Relaxed structures from a DFT study of a Si dangling bond (backed by three Si, a centre of the Pb family) near the interface of Si2N2O on Si(001)

They can include metastable forms and reference structures, such as a clean host or a free molecule. Learned potentials proposed many of the starting structures, and made any amorphous part.

A reaction's end (H9N50O25Si161, charge -1), relaxed in r2SCAN:
245
Lattice="11.5491 0 0 0 11.5491 0 -0.0578 0.2343 28.0609" pbc="T T T"
O 7.355 7.473 0.102
N 11.324 0.237 0.169
N 3.498 3.332 0.358
Si 9.491 3.916 0.723
Si 6.535 11.486 0.675
Si 1.381 0.332 0.892
Si 5.098 3.699 0.921
Si 5.893 7.626 0.87
Si 1.364 7.764 0.915
Si 9.698 0.099 0.987
Si 10.479 7.803 0.994
Si 2.072 4.021 1.142
Si 1.899 9.805 2.039
Si 5.817 1.81 2.103
Si 9.625 5.866 2.083
Si 5.965 9.641 2.097
Si 5.589 5.703 2.186
Si 9.757 9.671 2.25
Si 9.527 2.062 2.25
Si 1.673 2.082 2.412
Si 1.923 5.975 2.368
Si 7.647 5.803 3.447
Si 3.902 9.749 3.376
Si 3.811 1.912 3.481
Si 7.627 1.982 3.591
Si 11.476 5.763 3.599
Si 7.788 9.609 3.569
Si 0.094 9.739 3.616
Si 11.362 2.032 3.743
Si 3.83 5.917 3.688
Si 3.839 3.871 4.87
Si 7.675 3.928 4.899
Si 7.686 7.692 4.911
Si 11.537 7.753 4.915
Si 3.873 7.883 4.909
Si 3.836 11.588 4.878
Si 7.702 11.572 4.911
Si 11.516 0.065 5.014
Si 11.481 3.936 5.052
Si 1.937 0.062 6.289
Si 1.936 3.879 6.272
Si 5.747 3.923 6.253
Si 9.546 3.922 6.341
Si 9.608 7.736 6.297
Si 1.932 7.767 6.262
Si 5.772 7.785 6.296
Si 5.76 11.599 6.254
Si 9.582 11.582 6.336
Si 5.767 1.995 7.612
Si 1.948 5.812 7.611
Si 5.74 5.827 7.642
Si 1.916 9.68 7.635
Si 1.934 1.982 7.655
Si 9.586 1.981 7.671
Si 9.593 5.827 7.694
Si 5.764 9.705 7.652
Si 9.581 9.659 7.683
Si -0.009 1.986 8.997
Si 3.858 2.003 9.002
Si 7.66 1.992 9.019
Si 0.022 5.784 8.982
Si 3.828 5.795 9.021
Si 7.656 5.816 9.033
Si 0.004 9.678 8.995
Si 3.837 9.683 9.014
Si 7.655 9.706 9.045
Si 0.037 7.72 10.298
Si 3.843 7.728 10.345
Si -0.005 11.615 10.345
Si 3.842 0.09 10.354
Si 7.661 0.093 10.398
Si 0.001 3.881 10.402
Si 3.825 3.882 10.431
Si 7.674 3.885 10.422
Si 7.652 7.753 10.355
Si 9.646 7.744 11.593
Si 1.921 0.144 11.709
Si 1.929 7.735 11.703
Si 5.741 7.68 11.729
Si 9.625 11.646 11.698
Si 5.727 0.097 11.762
Si 1.9 3.872 11.828
Si 5.745 3.854 11.806
Si 9.624 3.886 11.774
Si 9.631 9.653 12.928
Si 9.616 5.89 13.008
Si 5.705 9.647 12.986
Si 1.905 9.728 12.953
Si 1.935 5.848 13.136
Si 9.661 1.963 13.171
Si 5.793 5.771 13.161
Si 1.879 1.958 13.266
Si 5.706 1.971 13.253
Si 7.682 9.498 14.201
Si 3.776 9.678 14.337
Si -0.006 9.826 14.278
Si 11.497 6.005 14.389
Si 7.722 1.872 14.495
Si 3.869 5.773 14.529
Si 7.782 5.755 14.452
Si 3.778 1.969 14.702
Si 11.495 2.06 14.695
Si 8.649 3.813 15.493
Si 7.663 11.328 15.577
Si 7.617 7.709 15.735
Si 3.774 7.788 15.726
Si -0.024 7.998 15.668
Si 11.425 4.207 15.838
Si 3.795 11.428 15.906
Si 11.433 11.503 15.931
Si 3.681 3.97 16.088
H 6.707 3.713 16.21
Si 9.56 8.202 16.931
Si 5.85 10.675 16.886
Si 5.659 8.164 17.049
Si 1.845 7.875 17.087
Si 1.819 11.112 17.25
Si 9.367 11.115 17.156
Si 5.681 3.627 17.279
Si 1.7 4.673 17.294
Si 9.763 4.459 17.483
O 9.28 1.008 17.993
N 1.662 6.328 18.048
N 1.898 9.457 17.988
N 9.102 9.593 18.063
N 6.032 2.178 18.273
H 10.211 3.355 18.367
O 5.318 7.277 18.436
O 1.461 3.526 18.483
Si 9.768 6.596 18.536
N 1.925 0.674 18.598
N 6.26 4.68 18.589
Si 6.141 0.482 18.718
N 8.249 7.178 19.134
Si 1.714 2.227 19.401
Si 5.49 5.98 19.413
Si 8.843 1.466 19.469
Si 6.628 3.264 19.482
Si 8.297 8.874 19.488
N 4.843 11.218 19.605
Si 3.306 0.363 19.706
Si 1.107 6.583 19.697
N 11.023 7.092 19.693
Si 1.655 9.477 19.689
N 7.49 0.488 19.87
N 8.227 3.026 19.948
O 6.81 9.403 19.947
N 3.359 2.073 19.958
N 4.096 5.152 20.004
H 7.899 6.712 19.965
O 0.082 9.702 20.047
O 10.109 1.181 20.443
N 2.102 7.935 20.357
N 2.518 10.652 20.614
Si 4.109 3.429 20.661
Si 10.85 8.453 20.743
Si 5.499 10.022 20.749
O 5.704 3.138 20.836
N 1.329 5.33 20.793
O 6.257 6.47 20.831
N 0.799 2.501 20.935
N 9.229 8.829 20.956
Si 2.989 5.486 21.249
N 4.723 8.598 21.439
Si 7.481 0.352 21.586
Si 10.835 2.084 21.582
Si 8.416 3.281 21.664
O 10.028 3.511 21.775
Si 1.332 3.913 21.782
Si 3.07 8.144 21.818
N 3.05 3.889 21.881
N 6.014 11.15 21.988
H 7.679 4.457 22.103
Si 5.902 7.456 22.102
O -0.019 8.252 22.211
Si 2.413 10.794 22.286
N 8.694 10.997 22.35
N 8.023 1.791 22.482
N 3.045 6.595 22.527
Si 8.672 9.313 22.492
O 3.599 0.2 22.736
N 7.161 8.481 22.75
O 1.06 11.43 22.851
N 2.595 9.277 23.001
Si 5.124 0.338 23.219
N 10.739 1.442 23.21
Si 9.121 0.74 23.409
N 5.161 2.049 23.384
H 6.038 2.551 23.412
N 0.796 4.27 23.436
N 5.375 6.392 23.465
H 6.776 8.806 23.639
Si 11.092 8.102 23.762
Si 0.797 1.1 23.888
O 7.942 6.069 23.859
N 10.531 6.519 23.936
N 9.717 9.142 23.93
N 2.187 2.135 23.962
Si 3.768 5.984 23.994
Si 3.862 2.616 24.3
N 3.486 4.325 24.448
Si 11.313 5.118 24.422
Si 6.522 5.976 24.608
Si 1.878 3.689 24.671
Si 2.195 9.38 24.655
Si 9.206 5.96 24.817
N 5.402 11.366 24.815
N 0.874 8.24 24.862
N 8.51 11.589 24.91
N 9.867 4.37 25.014
H 1.788 10.719 24.962
H 5.224 10.417 25.117
O 6.546 4.476 25.224
Si 9.189 10.056 25.289
O 0.549 0.727 25.45
N 3.206 6.8 25.41
O 6.431 7.122 25.771
O 3.454 9.311 25.753
N 0.669 5.544 25.872
Si 1.509 6.997 25.88
N 4.116 2.079 25.968
Si 5.408 0.979 26.072
O 8.06 9.21 26.118
N 6.851 1.965 26.15
O 8.914 6.705 26.233
N 9.783 1.757 26.329
N 1.622 3.247 26.338
O 10.398 10.506 26.291
Si 8.248 0.996 26.375
Si 9.753 3.452 26.444
Si 10.967 0.493 26.547
Si 6.867 3.633 26.6
Si 7.694 7.717 26.604
Si 3.549 7.952 26.657
Si 2.932 2.437 27.144
Si 0.792 4.431 27.26
N 8.361 3.899 27.364
N 1.99 7.674 27.399
O 5.441 11.658 27.458
O 5.769 4.246 27.574
H 10.023 8.179 27.641
N 10.78 4 27.693
O 4.718 8.022 27.734
O 2.399 1.013 27.782
N 8.136 0.293 28.005

A reaction's end (H9N50O25Si161, charge -1), relaxed in r2SCAN:
245
Lattice="11.5491 0 0 0 11.5491 0 -0.0578 0.2343 28.0609" pbc="T T T"
O 7.357 7.474 0.106
N 11.324 0.231 0.171
N 3.499 3.334 0.36
Si 9.492 3.91 0.721
Si 6.536 11.483 0.677
Si 1.38 0.332 0.895
Si 5.1 3.697 0.924
Si 5.892 7.627 0.869
Si 1.363 7.765 0.912
Si 9.698 0.097 0.987
Si 10.477 7.805 0.994
Si 2.072 4.02 1.142
Si 1.896 9.807 2.039
Si 5.814 1.808 2.107
Si 9.621 5.866 2.08
Si 5.961 9.642 2.099
Si 5.584 5.706 2.187
Si 9.524 2.061 2.251
Si 9.755 9.672 2.251
Si 1.669 2.083 2.414
Si 1.919 5.977 2.367
Si 7.644 5.808 3.446
Si 3.896 9.755 3.377
Si 3.805 1.914 3.485
Si 7.624 1.986 3.592
Si 11.47 5.771 3.6
Si 7.784 9.614 3.57
Si 0.09 9.744 3.616
Si 11.357 2.039 3.744
Si 3.824 5.924 3.689
Si 3.826 0.042 4.884
Si 3.83 3.878 4.87
Si 7.669 3.933 4.898
Si 7.682 7.698 4.91
Si 11.53 7.762 4.917
Si 3.863 7.893 4.909
Si 7.696 11.577 4.912
Si 11.508 0.071 5.013
Si 11.472 3.943 5.051
Si 5.74 3.933 6.25
Si 1.923 0.068 6.296
Si 5.754 0.057 6.256
Si 1.925 3.89 6.273
Si 9.538 3.931 6.341
Si 9.601 7.744 6.299
Si 1.922 7.78 6.268
Si 5.765 7.795 6.289
Si 9.575 11.591 6.337
Si 5.755 2.005 7.611
Si 1.938 5.825 7.611
Si 5.729 5.841 7.631
Si 1.919 1.992 7.654
Si 9.578 1.99 7.67
Si 9.584 5.836 7.694
Si 1.896 9.691 7.652
Si 5.758 9.712 7.653
Si 9.573 9.67 7.687
Si 3.842 2.017 8.999
Si 7.651 2.002 9.015
Si 11.527 1.995 9.001
Si 0.011 5.794 8.985
Si 3.821 5.81 9.012
Si 7.64 5.832 9.024
Si -0.019 9.686 9.02
Si 3.829 9.707 9.011
Si 7.648 9.712 9.048
Si 0.006 7.717 10.324
Si 3.827 7.751 10.326
Si 3.821 0.11 10.36
Si 7.645 0.106 10.401
Si 0.002 3.896 10.402
Si 3.798 3.903 10.422
Si 7.649 3.904 10.408
Si 7.644 7.759 10.361
Si -0.008 11.634 10.365
Si 9.615 7.721 11.643
Si 9.606 0.097 11.701
Si 1.915 0.191 11.738
Si 9.604 3.887 11.742
Si 5.719 7.723 11.71
Si 1.923 7.754 11.693
Si 5.71 0.126 11.767
Si 1.888 3.854 11.84
Si 5.718 3.872 11.787
Si 1.911 9.748 12.941
Si 9.63 9.657 12.945
Si 5.697 9.677 12.988
Si 9.614 1.97 13.127
Si 5.745 5.808 13.111
Si 9.58 5.847 13.061
Si 1.925 5.857 13.102
Si 1.755 1.98 13.324
Si 5.68 2.005 13.257
Si 7.673 9.553 14.208
Si 3.771 9.702 14.339
Si 0.012 9.816 14.276
Si 11.508 6 14.389
Si 7.705 1.946 14.497
Si 3.849 5.794 14.508
Si 7.674 5.771 14.466
Si 3.735 1.988 14.679
Si 11.2 2.046 14.916
Si 7.68 11.385 15.593
Si 7.603 7.747 15.724
Si 3.78 7.802 15.713
Si -0.018 7.997 15.665
H 9.908 2.151 15.811
Si 7.839 3.879 15.889
Si 0.039 4.234 15.869
Si 3.804 11.457 15.903
Si 11.458 11.444 15.958
Si 3.812 3.99 16.081
Si 9.559 8.204 16.911
Si 5.858 10.697 16.881
Si 1.865 7.871 17.085
Si 5.655 8.179 17.053
Si 5.912 3.673 17.21
Si 9.392 11.096 17.172
Si 9.755 4.434 17.317
Si 1.823 4.665 17.331
Si 1.843 11.099 17.252
O 9.311 0.967 18.035
N 1.715 6.321 18.049
N 1.932 9.444 17.993
N 9.096 9.57 18.058
N 6.096 2.194 18.26
H 10.079 3.342 18.264
O 5.327 7.272 18.432
O 1.513 3.525 18.504
Si 9.768 6.568 18.472
N 1.94 0.663 18.603
N 6.312 4.694 18.624
Si 6.162 0.495 18.717
N 8.262 7.144 19.113
Si 1.735 2.211 19.411
Si 5.51 5.98 19.418
Si 8.857 1.449 19.494
Si 6.648 3.264 19.5
Si 8.3 8.841 19.479
N 4.862 11.215 19.605
Si 3.321 0.348 19.707
Si 1.121 6.566 19.686
N 11.027 7.055 19.65
Si 1.666 9.46 19.689
N 7.496 0.479 19.884
H 7.928 6.664 19.942
O 6.818 9.382 19.944
N 3.377 2.055 19.97
N 8.248 3.012 19.971
N 4.114 5.143 20.002
O 0.087 9.667 20.034
N 2.108 7.919 20.357
O 10.121 1.166 20.47
N 2.527 10.637 20.613
Si 4.123 3.418 20.66
Si 10.851 8.411 20.72
Si 5.512 10.014 20.746
O 5.716 3.123 20.844
N 1.342 5.322 20.791
O 6.268 6.475 20.837
N 0.81 2.493 20.939
N 9.232 8.796 20.948
Si 3.003 5.478 21.246
N 4.728 8.595 21.442
Si 7.49 0.34 21.595
Si 10.851 2.075 21.598
Si 8.432 3.267 21.682
O 10.044 3.501 21.798
Si 1.345 3.907 21.781
Si 3.077 8.133 21.816
N 3.062 3.881 21.879
N 6.024 11.134 21.995
H 7.692 4.44 22.124
Si 5.91 7.455 22.108
O -0.021 8.206 22.191
Si 2.42 10.782 22.284
N 8.71 10.982 22.347
N 8.033 1.776 22.498
N 3.054 6.584 22.526
Si 8.685 9.298 22.484
O 3.607 11.732 22.741
N 7.17 8.477 22.753
O 1.07 11.423 22.851
N 2.592 9.264 22.996
Si 5.132 0.322 23.224
N 10.752 1.429 23.224
Si 9.134 0.722 23.412
N 5.17 2.034 23.391
H 6.048 2.535 23.409
N 0.807 4.263 23.438
N 5.381 6.39 23.471
H 6.783 8.822 23.633
Si 11.099 8.079 23.748
Si 0.81 1.087 23.895
O 7.946 6.061 23.868
N 10.532 6.501 23.938
N 9.732 9.128 23.921
N 2.199 2.124 23.965
Si 3.775 5.975 23.995
Si 3.873 2.607 24.302
N 3.495 4.316 24.447
Si 11.317 5.103 24.423
Si 6.526 5.968 24.615
Si 2.193 9.365 24.649
Si 1.889 3.678 24.67
Si 9.21 5.945 24.824
N 5.404 11.352 24.822
N 0.877 8.222 24.852
N 8.518 11.569 24.911
N 9.871 4.354 25.016
H 1.781 10.7 24.962
H 5.21 10.407 25.126
O 6.547 4.466 25.227
Si 9.203 10.038 25.284
N 3.207 6.786 25.414
O 0.564 0.719 25.46
O 3.456 9.3 25.745
O 6.436 7.109 25.782
N 0.665 5.538 25.877
Si 1.509 6.986 25.878
N 4.123 2.075 25.973
Si 5.411 0.971 26.074
N 6.856 1.953 26.149
O 8.076 9.192 26.115
O 8.919 6.686 26.243
N 9.787 1.741 26.328
N 1.628 3.244 26.338
O 10.411 10.492 26.287
Si 8.252 0.981 26.372
Si 9.757 3.436 26.446
Si 10.973 0.481 26.548
Si 6.87 3.621 26.6
Si 7.702 7.705 26.609
Si 3.55 7.945 26.655
Si 2.937 2.435 27.147
Si 0.793 4.423 27.26
N 8.365 3.886 27.364
N 1.988 7.672 27.396
O 5.441 11.654 27.463
O 5.777 4.236 27.58
H 10.02 8.183 27.642
N 10.784 3.984 27.696
O 4.717 8.022 27.733
O 2.403 1.014 27.789
N 8.137 0.285 28.006

A reaction's end (H9N50O25Si161, charge -1), relaxed in HSE06:
245
Lattice="11.5491 0 0 0 11.5491 0 -0.0578 0.2343 28.0609" pbc="T T T"
O 7.344 7.485 0.096
N 11.327 0.227 0.167
N 3.506 3.324 0.369
Si 9.507 3.909 0.73
Si 6.545 11.497 0.678
Si 1.38 0.329 0.894
Si 5.101 3.69 0.942
Si 5.884 7.631 0.862
Si 1.36 7.758 0.911
Si 9.705 0.1 0.982
Si 10.475 7.803 1.011
Si 2.08 4.014 1.144
Si 1.891 9.803 2.04
Si 5.82 1.807 2.126
Si 9.625 5.863 2.093
Si 5.961 9.648 2.095
Si 5.584 5.711 2.191
Si 9.533 2.059 2.255
Si 9.757 9.679 2.256
Si 1.673 2.079 2.415
Si 1.921 5.974 2.368
Si 3.895 9.758 3.375
Si 3.807 1.912 3.49
Si 7.643 5.81 3.451
Si 7.633 1.989 3.601
Si 11.475 5.77 3.605
Si 7.783 9.617 3.569
Si 0.091 9.746 3.62
Si 11.363 2.04 3.749
Si 3.824 5.927 3.693
Si 3.826 0.041 4.889
Si 3.832 3.878 4.87
Si 7.673 3.937 4.904
Si 7.683 7.701 4.911
Si 11.531 7.762 4.918
Si 3.863 7.898 4.91
Si 7.699 11.578 4.915
Si 11.512 0.072 5.017
Si 11.477 3.944 5.056
Si 1.925 0.069 6.3
Si 5.756 0.058 6.257
Si 1.93 3.891 6.275
Si 5.742 3.934 6.252
Si 9.542 3.934 6.345
Si 9.602 7.746 6.299
Si 1.923 7.784 6.268
Si 5.766 7.799 6.29
Si 9.578 11.592 6.339
Si 5.756 2.007 7.612
Si 1.94 5.828 7.611
Si 5.73 5.843 7.631
Si 1.921 1.994 7.656
Si 9.58 1.992 7.672
Si 9.586 5.84 7.696
Si 1.897 9.692 7.654
Si 5.76 9.714 7.655
Si 9.575 9.671 7.688
Si 3.845 2.019 9
Si 7.652 2.003 9.016
Si 11.529 1.998 9.002
Si 0.013 5.796 8.985
Si 3.822 5.812 9.013
Si 7.641 5.834 9.024
Si -0.018 9.688 9.021
Si 3.83 9.71 9.011
Si 7.65 9.714 9.049
Si 0.008 7.719 10.323
Si 3.826 7.753 10.325
Si -0.005 0.087 10.365
Si 3.823 0.113 10.36
Si 7.647 0.108 10.402
Si 0.004 3.898 10.402
Si 3.798 3.905 10.421
Si 7.649 3.906 10.408
Si 7.644 7.762 10.361
Si 9.616 7.723 11.641
Si 9.609 0.098 11.7
Si 1.918 0.196 11.737
Si 9.606 3.89 11.742
Si 5.718 7.727 11.708
Si 1.923 7.755 11.693
Si 5.711 0.13 11.767
Si 1.89 3.852 11.84
Si 5.718 3.874 11.787
Si 9.631 9.658 12.944
Si 1.911 9.75 12.937
Si 5.695 9.681 12.987
Si 9.616 1.973 13.127
Si 5.742 5.812 13.106
Si 9.579 5.849 13.059
Si 1.923 5.857 13.099
Si 1.744 1.979 13.327
Si 5.68 2.007 13.256
Si 7.672 9.557 14.204
Si 3.769 9.701 14.337
Si 0.013 9.819 14.274
Si 11.507 6.001 14.386
Si 7.706 1.95 14.494
Si 3.847 5.795 14.503
Si 7.67 5.777 14.46
Si 3.73 1.985 14.671
Si 11.177 2.046 14.928
Si 7.678 11.387 15.59
Si 3.775 7.801 15.711
Si 7.601 7.753 15.718
Si -0.02 7.999 15.664
H 9.876 2.148 15.817
Si 7.83 3.886 15.881
Si 0.03 4.233 15.866
Si 3.8 11.453 15.9
Si 11.455 11.443 15.959
Si 3.809 3.987 16.071
Si 9.553 8.211 16.909
Si 5.856 10.692 16.877
Si 5.654 8.174 17.046
Si 1.861 7.867 17.087
Si 5.907 3.663 17.209
Si 9.388 11.096 17.168
Si 9.741 4.441 17.302
Si 1.819 4.658 17.328
Si 1.843 11.092 17.257
O 9.308 0.958 18.04
N 1.713 6.315 18.044
N 1.93 9.439 17.994
N 9.095 9.572 18.052
N 6.093 2.187 18.256
H 10.048 3.351 18.253
O 5.333 7.255 18.417
O 1.518 3.51 18.492
Si 9.766 6.574 18.465
N 1.946 0.654 18.609
N 6.307 4.68 18.62
Si 6.161 0.49 18.716
N 8.264 7.151 19.108
Si 1.739 2.207 19.413
Si 5.509 5.97 19.411
Si 8.852 1.443 19.495
Si 6.644 3.252 19.497
Si 8.303 8.845 19.474
N 11.028 7.05 19.642
N 4.864 11.212 19.604
Si 3.323 0.342 19.71
Si 1.122 6.561 19.682
Si 1.671 9.453 19.691
N 7.489 0.479 19.885
H 7.917 6.673 19.931
O 6.824 9.388 19.942
N 3.376 2.048 19.974
N 8.245 3.006 19.965
N 4.115 5.133 19.997
O 0.097 9.657 20.043
N 2.112 7.91 20.353
O 10.116 1.165 20.47
N 2.54 10.625 20.618
Si 4.123 3.416 20.655
Si 10.854 8.402 20.715
Si 5.519 10.017 20.747
O 5.712 3.116 20.839
N 1.347 5.317 20.786
O 6.261 6.472 20.828
N 0.808 2.494 20.933
N 9.238 8.801 20.939
Si 3.005 5.476 21.239
N 4.733 8.597 21.44
Si 7.489 0.339 21.595
Si 10.849 2.073 21.594
Si 8.433 3.257 21.674
O 10.041 3.494 21.792
Si 1.348 3.902 21.781
Si 3.083 8.133 21.807
N 3.064 3.881 21.876
N 6.024 11.137 21.998
H 7.692 4.429 22.119
Si 5.909 7.451 22.1
O -0.034 8.182 22.189
Si 2.426 10.775 22.289
N 8.705 10.978 22.348
N 8.038 1.769 22.493
N 3.072 6.583 22.514
Si 8.687 9.294 22.476
N 7.174 8.469 22.741
O 1.083 11.432 22.846
O 3.612 11.715 22.764
N 2.585 9.253 22.992
Si 5.136 0.32 23.233
N 10.755 1.424 23.216
Si 9.14 0.72 23.406
N 5.168 2.031 23.399
H 6.041 2.537 23.398
N 0.805 4.261 23.434
N 5.386 6.39 23.471
H 6.789 8.809 23.621
Si 11.092 8.071 23.745
Si 0.813 1.091 23.89
O 7.949 6.049 23.873
N 9.732 9.128 23.914
N 2.196 2.135 23.965
Si 3.779 5.976 23.988
N 10.528 6.497 23.955
Si 3.867 2.608 24.303
N 3.494 4.319 24.444
Si 11.316 5.097 24.423
Si 6.529 5.978 24.619
Si 2.183 9.35 24.644
Si 1.888 3.69 24.675
Si 9.207 5.939 24.836
N 0.871 8.206 24.847
N 5.418 11.358 24.831
H 1.748 10.68 24.948
N 8.531 11.578 24.91
N 9.876 4.355 25.029
H 5.2 10.422 25.143
O 6.549 4.49 25.26
Si 9.21 10.043 25.277
N 3.207 6.794 25.404
O 0.564 0.716 25.451
O 3.437 9.302 25.747
O 6.44 7.136 25.767
N 0.689 5.514 25.864
Si 1.512 6.977 25.87
N 4.126 2.079 25.972
Si 5.424 0.987 26.072
N 6.869 1.964 26.148
O 8.092 9.197 26.114
O 8.908 6.685 26.248
N 9.796 1.744 26.333
N 1.638 3.236 26.341
O 10.416 10.495 26.28
Si 8.261 0.986 26.374
Si 10.977 0.48 26.542
Si 9.766 3.436 26.457
Si 6.883 3.626 26.615
Si 7.702 7.716 26.604
Si 3.539 7.946 26.652
Si 2.943 2.431 27.151
Si 0.805 4.414 27.259
N 8.379 3.883 27.378
N 1.98 7.661 27.392
O 5.452 11.68 27.467
O 5.796 4.218 27.61
N 10.794 3.988 27.702
O 4.702 8.017 27.734
H 10.012 8.17 27.661
O 2.405 1.014 27.795
N 8.143 0.295 28.008

A reaction's end (H9N50O25Si161, charge -1), relaxed in HSE06:
245
Lattice="11.5491 0 0 0 11.5491 0 -0.0578 0.2343 28.0609" pbc="T T T"
O 7.343 7.485 0.1
N 11.327 0.222 0.169
N 3.507 3.326 0.369
Si 9.506 3.905 0.727
Si 6.544 11.496 0.677
Si 1.379 0.331 0.894
Si 5.101 3.691 0.941
Si 5.88 7.632 0.86
Si 1.362 7.76 0.907
Si 9.704 0.099 0.981
Si 10.476 7.803 1.011
Si 2.081 4.016 1.142
Si 1.892 9.804 2.04
Si 5.819 1.807 2.125
Si 9.624 5.863 2.091
Si 5.959 9.648 2.094
Si 5.582 5.712 2.191
Si 9.531 2.059 2.254
Si 9.756 9.678 2.255
Si 1.673 2.082 2.414
Si 1.922 5.976 2.367
Si 3.895 9.759 3.377
Si 3.807 1.914 3.49
Si 7.643 5.813 3.45
Si 7.632 1.99 3.6
Si 11.475 5.773 3.602
Si 7.783 9.618 3.568
Si 0.091 9.748 3.618
Si 11.362 2.043 3.746
Si 3.824 5.93 3.695
Si 3.826 0.043 4.888
Si 3.832 3.88 4.87
Si 7.673 3.939 4.902
Si 7.682 7.705 4.912
Si 11.531 7.765 4.916
Si 3.864 7.9 4.916
Si 7.699 11.579 4.912
Si 11.51 0.076 5.013
Si 11.476 3.947 5.054
Si 1.922 0.073 6.295
Si 5.757 0.061 6.255
Si 1.928 3.896 6.274
Si 5.742 3.937 6.251
Si 9.542 3.938 6.343
Si 1.92 7.788 6.271
Si 5.768 7.804 6.297
Si 9.603 7.751 6.299
Si 9.578 11.596 6.337
Si 5.761 2.009 7.609
Si 1.936 5.831 7.611
Si 5.736 5.844 7.635
Si 1.919 1.997 7.652
Si 9.579 1.996 7.67
Si 9.586 5.844 7.694
Si 1.891 9.702 7.653
Si 5.762 9.724 7.662
Si 9.575 9.677 7.687
Si 3.845 2.023 8.99
Si 7.655 2.007 9.017
Si 11.528 2.003 9
Si 0.01 5.803 8.986
Si 3.823 5.824 9.008
Si 7.648 5.835 9.031
Si 3.823 9.72 9.008
Si 11.526 9.694 9.024
Si 7.657 9.722 9.056
Si 0.002 7.726 10.326
Si 3.819 7.765 10.32
Si -0.021 0.097 10.369
Si 3.833 0.123 10.359
Si 7.659 0.118 10.411
Si -0.007 3.901 10.402
Si 3.815 3.91 10.404
Si 7.661 3.904 10.416
Si 7.643 7.767 10.362
Si 9.612 7.727 11.643
Si 9.611 0.114 11.736
Si 1.915 0.164 11.722
Si 5.708 7.742 11.697
Si 1.919 7.754 11.693
Si 5.72 0.133 11.768
Si 1.901 3.901 11.808
Si 5.724 3.89 11.783
Si 9.611 3.894 11.77
Si 1.911 9.738 12.95
Si 5.7 9.686 12.991
Si 9.626 9.658 12.951
Si 5.726 5.834 13.09
Si 1.911 5.868 13.116
Si 9.57 5.86 13.069
Si 5.716 2.016 13.242
Si 9.657 1.986 13.193
Si 1.896 2 13.252
Si 7.671 9.569 14.219
Si 3.775 9.7 14.341
Si 0.009 9.8 14.279
Si 7.643 5.79 14.441
Si 11.49 5.95 14.409
Si 7.708 1.999 14.532
Si 3.845 5.8 14.502
Si -0.006 2.05 14.695
Si 3.793 1.993 14.7
Si 7.667 11.404 15.6
Si 3.773 7.803 15.718
Si 7.597 7.752 15.713
Si -0.028 7.968 15.662
H 9.627 1.913 15.915
Si 7.851 3.964 15.906
Si 11.458 4.188 15.916
Si 3.804 11.446 15.909
Si 11.458 11.474 15.922
Si 3.802 4.006 16.085
H 9.721 2.232 16.607
Si 9.551 8.164 16.91
Si 5.857 10.693 16.895
Si 5.656 8.174 17.05
Si 1.847 7.859 17.081
Si 5.919 3.681 17.209
Si 9.381 11.061 17.175
Si 1.768 4.64 17.31
Si 1.832 11.096 17.256
Si 9.701 4.218 17.499
N 1.699 6.303 18.028
N 1.908 9.44 17.982
N 9.098 9.538 18.035
O 9.349 0.857 18.118
N 6.106 2.196 18.253
Si 9.761 6.5 18.437
O 5.329 7.258 18.418
O 1.524 3.506 18.496
N 1.939 0.654 18.606
N 6.307 4.685 18.63
Si 6.163 0.503 18.729
N 8.268 7.124 19.094
Si 1.726 2.205 19.419
Si 5.506 5.973 19.415
Si 8.861 1.461 19.514
Si 6.647 3.258 19.506
Si 8.305 8.814 19.465
N 11.021 7.035 19.625
N 4.863 11.215 19.606
Si 3.318 0.34 19.708
Si 1.112 6.551 19.67
Si 1.659 9.447 19.684
N 7.481 0.502 19.899
H 7.92 6.642 19.915
O 6.828 9.385 19.927
N 3.364 2.044 19.978
N 8.237 3.012 20.005
N 4.11 5.134 19.994
O 0.087 9.644 20.042
N 2.112 7.904 20.338
O 10.105 1.175 20.51
N 2.529 10.621 20.609
Si 4.114 3.415 20.651
Si 10.847 8.378 20.702
Si 5.526 10.014 20.742
O 5.701 3.114 20.838
N 1.344 5.317 20.785
O 6.258 6.472 20.831
N 0.8 2.497 20.943
N 9.232 8.783 20.934
Si 3.001 5.477 21.235
N 4.733 8.597 21.435
Si 7.49 0.34 21.603
Si 10.844 2.086 21.619
Si 8.422 3.255 21.709
O 10.031 3.501 21.832
Si 1.345 3.906 21.781
Si 3.081 8.132 21.795
N 3.061 3.882 21.875
N 6.026 11.128 22
Si 5.907 7.452 22.101
H 7.673 4.418 22.163
O -0.039 8.164 22.179
Si 2.42 10.773 22.28
N 8.708 10.973 22.349
N 8.032 1.762 22.52
N 3.072 6.584 22.51
Si 8.687 9.289 22.468
N 7.17 8.472 22.739
O 1.081 11.431 22.846
O 3.61 11.709 22.754
N 2.579 9.249 22.982
Si 5.132 0.313 23.229
N 10.755 1.423 23.236
Si 9.141 0.711 23.413
N 5.168 2.023 23.399
H 6.042 2.527 23.39
N 0.807 4.261 23.438
N 5.385 6.392 23.474
H 6.773 8.841 23.601
Si 11.091 8.063 23.737
Si 0.815 1.086 23.896
O 7.947 6.055 23.88
N 9.734 9.122 23.91
N 2.198 2.13 23.968
Si 3.777 5.974 23.983
N 10.526 6.491 23.959
Si 3.87 2.606 24.301
N 3.496 4.316 24.442
Si 11.314 5.093 24.427
Si 6.527 5.978 24.622
Si 2.182 9.344 24.634
Si 1.891 3.685 24.672
Si 9.206 5.934 24.841
N 0.871 8.2 24.839
N 5.41 11.353 24.83
H 1.749 10.674 24.943
N 8.53 11.565 24.915
N 9.874 4.349 25.033
H 5.185 10.419 25.145
O 6.55 4.488 25.26
Si 9.214 10.032 25.276
N 3.203 6.787 25.404
O 0.573 0.709 25.46
O 3.44 9.295 25.735
O 6.436 7.13 25.776
N 0.68 5.518 25.872
Si 1.508 6.976 25.868
N 4.128 2.08 25.973
Si 5.423 0.984 26.069
N 6.871 1.958 26.147
O 8.098 9.187 26.117
N 9.797 1.735 26.334
N 1.639 3.239 26.34
O 8.906 6.675 26.257
O 10.42 10.486 26.28
Si 8.261 0.978 26.372
Si 10.979 0.471 26.542
Si 9.767 3.428 26.457
Si 6.884 3.622 26.613
Si 7.701 7.709 26.607
Si 3.538 7.944 26.646
Si 2.944 2.433 27.149
Si 0.802 4.414 27.258
N 8.38 3.875 27.379
N 1.979 7.666 27.388
O 5.451 11.679 27.467
O 5.8 4.215 27.611
N 10.795 3.978 27.705
O 4.698 8.018 27.733
H 10.012 8.17 27.661
O 2.406 1.017 27.798
N 8.142 0.291 28.01
